Relaxed structures from a DFT study of CH3C(C)CH adsorbed on Ru(10-15)

They can include metastable forms and reference structures, such as a clean host or a free molecule. Learned potentials proposed many of the starting structures, and made any amorphous part.

A slab (C4H4Ru80), relaxed in rev-vdW-DF2 with the first 40 atoms held:
88
Lattice="12.5651 0 0 -1.1695 10.7792 0 0 0 25" pbc="T T F"
Ru 6.883 0.747 6
Ru 6.591 3.442 6
Ru 6.299 6.136 6
Ru 6.006 8.831 6
Ru 0.308 0.034 6.134
Ru 0.016 2.728 6.134
Ru -0.276 5.423 6.134
Ru -0.569 8.118 6.134
Ru 4.544 1.856 6.803
Ru 4.252 4.551 6.803
Ru 3.96 7.246 6.803
Ru 3.667 9.941 6.803
Ru 10.535 1.143 6.937
Ru 10.242 3.838 6.937
Ru 9.95 6.533 6.937
Ru 9.657 9.227 6.937
Ru 2.498 0.271 7.607
Ru 2.205 2.966 7.607
Ru 1.913 5.661 7.607
Ru 1.621 8.355 7.607
Ru 8.196 2.252 7.741
Ru 7.903 4.947 7.741
Ru 7.611 7.642 7.741
Ru 7.318 10.337 7.741
Ru 0.159 1.381 8.411
Ru -0.134 4.075 8.411
Ru -0.426 6.77 8.411
Ru -0.718 9.465 8.411
Ru 6.149 0.667 8.544
Ru 5.857 3.362 8.544
Ru 5.564 6.057 8.544
Ru 5.272 8.752 8.544
Ru 10.385 2.49 9.214
Ru 10.092 5.185 9.214
Ru 9.8 7.88 9.214
Ru 9.508 10.574 9.214
Ru 3.81 1.777 9.348
Ru 3.518 4.471 9.348
Ru 3.225 7.166 9.348
Ru 2.933 9.861 9.348
Ru 8.35 0.898 10.017
Ru 8.056 3.599 10.01
Ru 7.766 6.295 10.022
Ru 7.455 8.994 9.996
Ru 1.766 0.198 10.107
Ru 1.476 2.887 10.114
Ru 1.181 5.586 10.117
Ru 0.89 8.271 10.11
Ru 5.996 2.023 10.794
Ru 5.701 4.7 10.798
Ru 5.421 7.407 10.796
Ru 5.124 10.1 10.793
Ru 11.966 1.296 10.946
Ru 11.676 3.991 10.936
Ru 11.383 6.697 10.945
Ru 11.114 9.381 10.958
Ru 3.929 0.432 11.642
Ru 3.64 3.125 11.634
Ru 3.346 5.809 11.64
Ru 3.051 8.505 11.635
Ru 9.631 2.395 11.743
Ru 9.334 5.097 11.743
Ru 9.072 7.748 11.747
Ru 8.785 10.525 11.796
Ru 1.6 1.554 12.336
Ru 1.278 4.237 12.323
Ru 0.991 6.928 12.343
Ru 0.747 9.626 12.306
Ru 7.523 0.851 12.476
Ru 7.261 3.514 12.474
Ru 6.947 6.173 12.472
Ru 6.614 8.893 12.58
Ru 11.893 2.667 13.09
Ru 11.6 5.336 13.084
Ru 11.134 10.722 13.129
Ru 5.309 1.94 13.232
Ru 5.022 4.629 13.236
Ru 4.716 7.318 13.231
Ru 11.374 8.081 13.161
C 8.495 9.067 13.21
Ru 4.429 10.027 13.231
C 9.248 8.78 14.408
C 10.465 9.482 14.595
H 8.13 7.048 15.066
C 8.64 7.928 15.491
H 10.904 9.483 15.605
H 7.878 8.517 16.032
H 9.401 7.593 16.209

A slab (C4H4Ru80), relaxed in rev-vdW-DF2 with the first 40 atoms held:
88
Lattice="12.5651 0 0 -1.1695 10.7792 0 0 0 25" pbc="T T F"
Ru 6.883 0.747 6
Ru 6.591 3.442 6
Ru 6.299 6.136 6
Ru 6.006 8.831 6
Ru 0.308 0.034 6.134
Ru 0.016 2.728 6.134
Ru -0.276 5.423 6.134
Ru -0.569 8.118 6.134
Ru 4.544 1.856 6.803
Ru 4.252 4.551 6.803
Ru 3.96 7.246 6.803
Ru 3.667 9.941 6.803
Ru 10.535 1.143 6.937
Ru 10.242 3.838 6.937
Ru 9.95 6.533 6.937
Ru 9.657 9.227 6.937
Ru 2.498 0.271 7.607
Ru 2.205 2.966 7.607
Ru 1.913 5.661 7.607
Ru 1.621 8.355 7.607
Ru 8.196 2.252 7.741
Ru 7.903 4.947 7.741
Ru 7.611 7.642 7.741
Ru 7.318 10.337 7.741
Ru 0.159 1.381 8.411
Ru -0.134 4.075 8.411
Ru -0.426 6.77 8.411
Ru -0.718 9.465 8.411
Ru 6.149 0.667 8.544
Ru 5.857 3.362 8.544
Ru 5.564 6.057 8.544
Ru 5.272 8.752 8.544
Ru 10.385 2.49 9.214
Ru 10.092 5.185 9.214
Ru 9.8 7.88 9.214
Ru 9.508 10.574 9.214
Ru 3.81 1.777 9.348
Ru 3.518 4.471 9.348
Ru 3.225 7.166 9.348
Ru 2.933 9.861 9.348
Ru 8.35 0.9 10.002
Ru 8.051 3.598 10.016
Ru 7.761 6.3 10.008
Ru 7.474 8.987 10.007
Ru 1.769 0.2 10.126
Ru 1.456 2.883 10.106
Ru 1.184 5.587 10.115
Ru 0.893 8.279 10.117
Ru 6.002 2.013 10.799
Ru 5.697 4.706 10.816
Ru 5.415 7.398 10.797
Ru 5.125 10.1 10.794
Ru 11.984 1.302 10.934
Ru 11.671 3.991 10.924
Ru 11.382 6.695 10.932
Ru 11.09 9.385 10.938
Ru 3.94 0.416 11.646
Ru 3.679 3.122 11.617
Ru 3.342 5.827 11.629
Ru 9.313 5.106 11.747
Ru 9.052 7.799 11.737
Ru 3.044 8.503 11.654
Ru 8.752 10.484 11.744
Ru 9.597 2.4 11.768
Ru 0.985 6.927 12.329
Ru 0.701 9.629 12.331
Ru 1.575 1.515 12.425
Ru 1.241 4.291 12.385
Ru 7.569 0.819 12.476
Ru 7.298 3.515 12.465
Ru 6.959 6.192 12.482
Ru 6.68 8.895 12.466
Ru 11.762 2.643 13.08
Ru 11.579 5.346 13.07
Ru 11.314 8.048 13.081
Ru 11.013 10.747 13.079
Ru 4.739 7.316 13.227
Ru 4.449 10.004 13.227
Ru 5.349 1.798 13.286
C 2.574 3.108 13.338
Ru 4.998 4.685 13.311
C 3.247 3.377 14.588
C 4.646 3.109 14.673
H 1.82 4.705 15.515
H 5.151 3.2 15.648
C 2.456 3.848 15.781
H 1.787 3.038 16.12
H 3.116 4.13 16.612

A slab (C4H4Ru80), relaxed in rev-vdW-DF2 with the first 40 atoms held:
88
Lattice="12.5651 0 0 -1.1695 10.7792 0 0 0 25" pbc="T T F"
Ru 6.883 0.747 6
Ru 6.591 3.442 6
Ru 6.299 6.136 6
Ru 6.006 8.831 6
Ru 0.308 0.034 6.134
Ru 0.016 2.728 6.134
Ru -0.276 5.423 6.134
Ru -0.569 8.118 6.134
Ru 4.544 1.856 6.803
Ru 4.252 4.551 6.803
Ru 3.96 7.246 6.803
Ru 3.667 9.941 6.803
Ru 10.535 1.143 6.937
Ru 10.242 3.838 6.937
Ru 9.95 6.533 6.937
Ru 9.657 9.227 6.937
Ru 2.498 0.271 7.607
Ru 2.205 2.966 7.607
Ru 1.913 5.661 7.607
Ru 1.621 8.355 7.607
Ru 8.196 2.252 7.741
Ru 7.903 4.947 7.741
Ru 7.611 7.642 7.741
Ru 7.318 10.337 7.741
Ru 0.159 1.381 8.411
Ru -0.134 4.075 8.411
Ru -0.426 6.77 8.411
Ru -0.718 9.465 8.411
Ru 6.149 0.667 8.544
Ru 5.857 3.362 8.544
Ru 5.564 6.057 8.544
Ru 5.272 8.752 8.544
Ru 10.385 2.49 9.214
Ru 10.092 5.185 9.214
Ru 9.8 7.88 9.214
Ru 9.508 10.574 9.214
Ru 3.81 1.777 9.348
Ru 3.518 4.471 9.348
Ru 3.225 7.166 9.348
Ru 2.933 9.861 9.348
Ru 8.347 0.91 10.002
Ru 8.06 3.601 10.008
Ru 7.765 6.295 10.006
Ru 7.471 8.991 10.017
Ru 1.773 0.186 10.12
Ru 1.477 2.886 10.115
Ru 1.174 5.58 10.11
Ru 0.882 8.273 10.113
Ru 6.003 2.01 10.795
Ru 5.715 4.713 10.792
Ru 5.412 7.403 10.81
Ru 5.119 10.097 10.809
Ru 11.968 1.302 10.931
Ru 11.671 3.998 10.935
Ru 11.367 6.681 10.902
Ru 11.096 9.379 10.934
Ru 3.631 3.122 11.65
Ru 3.336 5.795 11.625
Ru 3.933 0.42 11.665
Ru 9.634 2.406 11.738
Ru 9.339 5.098 11.748
Ru 3.092 8.516 11.659
Ru 8.741 10.501 11.747
Ru 9.032 7.798 11.755
Ru 1.577 1.537 12.324
Ru 1.278 4.213 12.327
Ru 0.675 9.642 12.343
Ru 1.022 6.904 12.401
Ru 7.563 0.813 12.479
Ru 7.259 3.522 12.467
Ru 6.974 6.207 12.476
Ru 6.724 8.902 12.465
Ru 11.898 2.658 13.079
Ru 11.609 5.359 13.069
Ru 11.262 8.036 13.068
Ru 10.998 10.737 13.075
Ru 5.325 1.957 13.231
Ru 5.042 4.633 13.222
Ru 4.77 7.27 13.32
Ru 4.441 10.157 13.309
C 2.493 7.715 13.433
C 3.093 7.874 14.714
C 4.233 8.752 14.752
H 2.171 6.151 15.617
H 4.786 8.878 15.695
C 2.572 7.13 15.914
H 1.749 7.703 16.373
H 3.359 6.99 16.669

A slab (C4H4Ru80), relaxed in rev-vdW-DF2 with the first 40 atoms held:
88
Lattice="12.5651 0 0 -1.1695 10.7792 0 0 0 25" pbc="T T F"
Ru 6.883 0.747 6
Ru 6.591 3.442 6
Ru 6.299 6.136 6
Ru 6.006 8.831 6
Ru 0.308 0.034 6.134
Ru 0.016 2.728 6.134
Ru -0.276 5.423 6.134
Ru -0.569 8.118 6.134
Ru 4.544 1.856 6.803
Ru 4.252 4.551 6.803
Ru 3.96 7.246 6.803
Ru 3.667 9.941 6.803
Ru 10.535 1.143 6.937
Ru 10.242 3.838 6.937
Ru 9.95 6.533 6.937
Ru 9.657 9.227 6.937
Ru 2.498 0.271 7.607
Ru 2.205 2.966 7.607
Ru 1.913 5.661 7.607
Ru 1.621 8.355 7.607
Ru 8.196 2.252 7.741
Ru 7.903 4.947 7.741
Ru 7.611 7.642 7.741
Ru 7.318 10.337 7.741
Ru 0.159 1.381 8.411
Ru -0.134 4.075 8.411
Ru -0.426 6.77 8.411
Ru -0.718 9.465 8.411
Ru 6.149 0.667 8.544
Ru 5.857 3.362 8.544
Ru 5.564 6.057 8.544
Ru 5.272 8.752 8.544
Ru 10.385 2.49 9.214
Ru 10.092 5.185 9.214
Ru 9.8 7.88 9.214
Ru 9.508 10.574 9.214
Ru 3.81 1.777 9.348
Ru 3.518 4.471 9.348
Ru 3.225 7.166 9.348
Ru 2.933 9.861 9.348
Ru 8.348 0.902 10.005
Ru 8.051 3.599 10.015
Ru 7.762 6.302 10.006
Ru 7.474 8.988 10.006
Ru 1.77 0.192 10.121
Ru 1.456 2.884 10.104
Ru 1.185 5.583 10.118
Ru 0.893 8.276 10.118
Ru 5.997 2.016 10.805
Ru 5.702 4.707 10.809
Ru 5.415 7.401 10.797
Ru 5.123 10.102 10.795
Ru 11.979 1.3 10.932
Ru 11.681 3.992 10.931
Ru 11.384 6.693 10.932
Ru 11.09 9.382 10.936
Ru 3.939 0.415 11.636
Ru 3.677 3.125 11.621
Ru 3.35 5.829 11.633
Ru 9.317 5.107 11.748
Ru 9.051 7.8 11.739
Ru 3.045 8.508 11.654
Ru 8.75 10.485 11.742
Ru 9.597 2.403 11.766
Ru 0.988 6.921 12.33
Ru 0.7 9.622 12.331
Ru 1.559 1.486 12.408
Ru 1.25 4.278 12.402
Ru 7.553 0.827 12.48
Ru 7.3 3.517 12.464
Ru 6.965 6.199 12.481
Ru 6.681 8.905 12.465
Ru 11.764 2.637 13.081
Ru 11.579 5.348 13.073
Ru 11.313 8.044 13.081
Ru 11.004 10.74 13.078
Ru 4.743 7.328 13.229
Ru 4.449 10.023 13.227
Ru 5.332 1.832 13.294
C 2.561 3.018 13.333
Ru 5.009 4.73 13.298
C 3.183 3.119 14.619
C 4.611 3.209 14.663
H 5.105 3.268 15.647
H 1.302 2.961 15.663
C 2.364 3.136 15.88
H 2.464 4.112 16.384
H 2.723 2.365 16.58
